Relaxed structures: Pm-3m TbHg(110) on P-3m1 CaMg2As2(0001)

4 cells of TbHg(110) on 5 of CaMg2As2(0001), with [001] along [1-100]; the film is strained by +3.7% and +1.6% in the plane and −1.8% along its normal. The learned potential PET-MAD placed the film on the substrate, for up to three pairs of terminations. DFT then relaxed up to 6 Å on each side of the interface, with the rest of the substrate held and the rest of the film rigid, and the same atoms of each slab alone.

The interface (30 As, 15 Ca, 20 Hg, 30 Mg and 20 Tb atoms), relaxed in r2SCAN+rVV10:
115
Lattice="0 7.5092 0 -10.8386 -3.7546 0 0 0 46.08" pbc="T T F"
Mg -8.674 -2.499 7.062
Mg -6.506 1.256 7.062
Mg -2.171 1.256 7.062
Mg -4.338 5.011 7.062
Mg -0.003 5.011 7.062
As -6.505 -1.248 7.682
As -8.673 2.506 7.682
As -4.337 2.506 7.682
As -0.002 2.506 7.682
As -2.17 6.261 7.682
Ca -10.835 -3.75 9.516
Ca -8.667 0.004 9.516
Ca -4.332 0.004 9.516
Ca -6.5 3.759 9.516
Ca -2.164 3.759 9.516
As -8.671 -2.504 11.263
As -6.503 1.251 11.263
As -2.167 1.251 11.263
As -4.335 5.006 11.263
As 0 5.006 11.263
Mg -6.503 -1.252 12.082
Mg -8.671 2.503 12.082
Mg -4.335 2.503 12.082
Mg 0 2.503 12.082
Mg -2.168 6.258 12.082
Mg -8.671 -2.503 13.984
Mg -6.503 1.251 13.984
Mg -2.168 1.252 13.984
Mg -4.335 5.006 13.984
Mg 0 5.006 13.984
As -6.503 -1.252 14.802
As -8.671 2.503 14.802
As -4.335 2.503 14.802
As 0 2.503 14.802
As -2.168 6.258 14.802
Ca -8.671 0 16.582
Ca -4.335 0 16.582
Ca 0 0 16.582
Ca -6.503 3.755 16.582
Ca -2.168 3.755 16.582
As -8.671 -2.503 18.362
As -6.503 1.251 18.362
As -2.168 1.252 18.362
As -4.335 5.006 18.362
As 0 5.006 18.362
Mg -6.503 -1.252 19.181
Mg -8.671 2.503 19.181
Mg -4.335 2.503 19.181
Mg 0 2.503 19.181
Mg -2.168 6.258 19.181
Mg -8.671 -2.503 21.083
Mg -6.503 1.251 21.083
Mg -2.168 1.252 21.083
Mg -4.335 5.006 21.083
Mg 0 5.006 21.083
As -6.488 -1.24 21.895
As -8.671 2.497 21.885
As -4.322 2.497 21.926
As -0.016 2.515 21.895
As -2.182 6.252 21.927
Ca -8.671 0.047 23.577
Ca -4.345 0.009 23.721
Ca -6.461 3.735 23.655
Ca -2.161 3.762 23.72
Ca -0.043 7.489 23.656
As -8.67 -2.55 25.061
As -6.44 1.324 25.634
As -1.976 1.274 25.608
As -4.53 5.029 25.607
As -0.069 5.077 25.634
Mg -10.555 -1.208 26.101
Mg -6.788 -1.206 26.104
Mg -4.145 2.534 26.335
Mg -8.675 2.651 26.339
Mg -2.363 6.286 26.331
Hg -8.685 -1.398 28.515
Tb -6.226 0.909 28.58
Tb -0.823 0.87 28.618
Tb -5.705 4.62 28.63
Tb -0.293 4.656 28.58
Hg -3.412 2.608 29.019
Hg -3.111 6.349 29.013
Hg -8.683 2.746 29.071
Hg -5.981 -1.071 31.248
Hg -6.048 2.736 31.217
Hg -0.561 2.687 31.24
Hg -0.477 6.49 31.211
Tb -8.692 -2.875 31.344
Tb -3.329 0.739 31.391
Tb -8.689 0.751 31.366
Tb -3.209 4.493 31.402
Hg -8.693 -1.073 33.891
Hg -3.274 -1.073 33.891
Tb -5.983 0.804 33.891
Tb -0.564 0.804 33.891
Hg -8.693 2.681 33.891
Hg -3.274 2.681 33.891
Tb -5.983 4.559 33.891
Tb -0.564 4.559 33.891
Tb -8.695 -2.949 36.458
Hg -5.984 -1.069 36.462
Tb -8.695 0.805 36.458
Tb -3.276 0.805 36.458
Hg -5.984 2.685 36.462
Hg -0.565 2.685 36.462
Tb -3.276 4.56 36.458
Hg -0.565 6.44 36.462
Hg -8.7 -1.066 39.027
Hg -3.281 -1.066 39.027
Tb -5.983 0.804 38.957
Tb -0.564 0.804 38.957
Hg -8.7 2.688 39.027
Hg -3.281 2.688 39.027
Tb -5.983 4.559 38.957
Tb -0.564 4.559 38.957

The strained slab of Pm-3m TbHg(110) alone (20 Hg and 20 Tb atoms), relaxed in r2SCAN+rVV10:
40
Lattice="0 7.5092 0 -10.8386 -3.7546 0 0 0 24" pbc="T T F"
Hg -8.697 -1.04 6.954
Hg -3.289 -1.039 6.973
Tb -5.978 0.844 6.962
Tb -0.577 0.83 6.962
Hg -8.696 2.716 6.976
Hg -3.265 2.715 6.973
Tb -5.978 4.585 6.963
Tb -0.575 4.598 6.962
Tb -8.696 -2.917 9.441
Hg -5.99 -1.04 9.415
Tb -8.696 0.837 9.441
Tb -3.277 0.838 9.445
Hg -5.986 2.714 9.421
Hg -0.564 2.715 9.414
Tb -3.276 4.593 9.444
Hg -0.567 6.47 9.421
Hg -8.696 -1.04 12.005
Hg -3.277 -1.04 12.005
Tb -5.987 0.838 12.005
Tb -0.568 0.838 12.005
Hg -8.696 2.715 12.005
Hg -3.277 2.715 12.005
Tb -5.987 4.592 12.005
Tb -0.568 4.592 12.005
Tb -8.699 -2.915 14.573
Hg -5.987 -1.035 14.576
Tb -8.699 0.839 14.573
Tb -3.279 0.839 14.573
Hg -5.987 2.719 14.576
Hg -0.568 2.719 14.576
Tb -3.279 4.594 14.573
Hg -0.568 6.474 14.576
Hg -8.703 -1.033 17.141
Hg -3.284 -1.033 17.141
Tb -5.986 0.838 17.072
Tb -0.567 0.838 17.072
Hg -8.703 2.722 17.141
Hg -3.284 2.722 17.141
Tb -5.986 4.592 17.072
Tb -0.567 4.592 17.072
